Relaxed crystal structures

MgAu2Ga (P63/mmc), relaxed in PBE:
{"group": "P6_3/mmc", "cell": {"a": 4.444, "c": 8.765}, "sites": [["Mg", "2c", "1/3", "2/3", 0.25], ["Au", "4f", "1/3", "2/3", 0.5906], ["Ga", "2a", 0, 0, 0]]}

MgAuGa (P-62m), relaxed in PBE:
{"group": "P-62m", "cell": {"a": 7.425, "c": 3.459}, "sites": [["Mg", "3f", 0.6167, 0, 0], ["Ga", "3g", 0.2808, 0, 0.5], ["Au", "1a", 0, 0, 0], ["Au", "2d", "1/3", "2/3", 0.5]]}

MgNi2Ga (Fm-3m), relaxed in PBE:
{"group": "Fm-3m", "cell": {"a": 5.926}, "sites": [["Mg", "4a", 0, 0, 0], ["Ga", "4b", 0.5, 0.5, 0.5], ["Ni", "8c", 0.25, 0.25, 0.25]]}

MgAu2Ga (Fm-3m), relaxed in PBE:
{"group": "Fm-3m", "cell": {"a": 6.565}, "sites": [["Mg", "4a", 0, 0, 0], ["Ga", "4b", 0.5, 0.5, 0.5], ["Au", "8c", 0.25, 0.25, 0.25]]}

Mg2Au3Ga (P-3m1), relaxed in PBE:
{"group": "P-3m1", "cell": {"a": 4.651, "c": 5.701}, "sites": [["Ga", "1a", 0, 0, 0], ["Au", "1b", 0, 0, 0.5], ["Au", "2d", "1/3", "2/3", 0.169], ["Mg", "2d", "1/3", "2/3", 0.6698]]}

MgAu6Ga2 (P-62m), relaxed in PBE:
{"group": "P-62m", "cell": {"a": 7.793, "c": 3.011}, "sites": [["Au", "3f", 0.3074, 0, 0], ["Au", "3g", 0.6402, 0, 0.5], ["Mg", "1b", 0, 0, 0.5], ["Ga", "2c", "1/3", "2/3", 0]]}

MgAg2Ga (Fm-3m), relaxed in PBE:
{"group": "Fm-3m", "cell": {"a": 6.56}, "sites": [["Mg", "4a", 0, 0, 0], ["Ga", "4b", 0.5, 0.5, 0.5], ["Ag", "8c", 0.25, 0.25, 0.25]]}

MgAg3Ga2 (P-3m1), relaxed in PBE:
{"group": "P-3m1", "cell": {"a": 4.624, "c": 5.843}, "sites": [["Mg", "1a", 0, 0, 0], ["Ag", "1b", 0, 0, 0.5], ["Ag", "2d", "1/3", "2/3", 0.2417], ["Ga", "2d", "1/3", "2/3", 0.7358]]}

Mg2Ag5Ga3 (R-3m), relaxed in PBE:
{"group": "R-3m", "cell": {"a": 4.582, "c": 30.303}, "sites": [["Ag", "3a", 0, 0, 0], ["Mg", "6c", 0, 0, 0.0964], ["Ag", "6c", 0, 0, 0.1907], ["Ga", "6c", 0, 0, 0.2809], ["Ag", "6c", 0, 0, 0.3755], ["Ga", "3b", 0, 0, 0.5]]}

MgAu3Ga2 (P-3m1), relaxed in PBE:
{"group": "P-3m1", "cell": {"a": 4.559, "c": 5.956}, "sites": [["Mg", "1a", 0, 0, 0], ["Au", "1b", 0, 0, 0.5], ["Au", "2d", "1/3", "2/3", 0.2224], ["Ga", "2d", "1/3", "2/3", 0.7198]]}

MgAuGa (P63/mmc), relaxed in PBE:
{"group": "P6_3/mmc", "cell": {"a": 4.492, "c": 6.299}, "sites": [["Mg", "2a", 0, 0, 0], ["Au", "2c", "1/3", "2/3", 0.25], ["Ga", "2d", "1/3", "2/3", 0.75]]}

MgAg5Ga3 (R-3c), relaxed in PBE:
{"group": "R-3c", "cell": {"a": 7.998, "c": 17.425}, "sites": [["Mg", "6b", 0, 0, 0], ["Ag", "12c", 0, 0, 0.1655], ["Ag", "18e", 0.3387, 0, 0.25], ["Ga", "18e", 0.6737, 0, 0.25]]}

MgAg4Ga4 (R3c), relaxed in PBE:
{"group": "R3c", "cell": {"a": 8.127, "c": 17.389}, "sites": [["Mg", "6a", 0, 0, 0], ["Ag", "6a", 0, 0, 0.1685], ["Ga", "6a", 0, 0, 0.3326], ["Ag", "18b", 0.3362, -0.0081, 0.2501], ["Ga", "18b", 0.6763, 0.0064, 0.2503]]}

Mg4Ag7Ga5 (P-43m), relaxed in PBE:
{"group": "P-43m", "cell": {"a": 6.588}, "sites": [["Ga", "1a", 0, 0, 0], ["Ag", "1b", 0.5, 0.5, 0.5], ["Ag", "3c", 0, 0.5, 0.5], ["Ag", "3d", 0.5, 0, 0], ["Mg", "4e", 0.2523, 0.2523, 0.2523], ["Ga", "4e", 0.7488, 0.7488, 0.7488]]}

Mg5Ag9Ga6 (I-4), relaxed in PBE:
{"group": "I-4", "cell": {"a": 10.769, "c": 6.18}, "sites": [["Ga", "2a", 0, 0, 0], ["Ag", "2b", 0, 0, 0.5], ["Ag", "8g", 0.4061, 0.2031, 0.0005], ["Ag", "8g", 0.405, 0.199, 0.5003], ["Mg", "8g", 0.2028, 0.1061, 0.2499], ["Mg", "2c", 0, 0.5, 0.25], ["Ga", "8g", 0.2004, 0.1033, 0.7535], ["Ga", "2d", 0, 0.5, 0.75]]}
